Relaxed structures: Ag3Sn with Zn on 2 of 18 Ag sites and Pb on 1 of 6 Sn sites

The cell and atoms relaxed within their starting symmetry. The learned potential PET-MAD chose the sites of any additives.

The crystal (Ag16PbSn5Zn2), relaxed in r2SCAN:
24
Lattice="7.0846 -0.0317 0.0537 3.2243 6.9808 0.0529 0.6356 1.6267 9.1607" pbc="T T T"
Ag 4.524 5.036 0.347
Ag 2.284 3.161 0.621
Sn 6.464 2.835 1.056
Ag 4.152 1.022 1.354
Zn 1.361 0.717 1.912
Sn 9.371 5.786 2.111
Ag 6.4 5.534 2.558
Ag 4.195 3.601 2.838
Ag 8.368 3.292 3.39
Ag 6.162 1.372 3.617
Sn 3.241 1.14 4.171
Ag 4.181 6.238 4.325
Ag 8.394 5.897 4.913
Sn 6.096 3.975 5.141
Ag 3.162 3.759 5.556
Ag 0.871 1.807 5.815
Zn 5.233 1.408 6.42
Ag 6.171 6.562 6.687
Sn 3.248 6.264 7.179
Ag 8.012 4.402 7.407
Ag 5.17 4.091 7.935
Pb 2.865 2.204 8.171
Ag 6.924 1.898 8.63
Ag 8.034 6.946 8.949
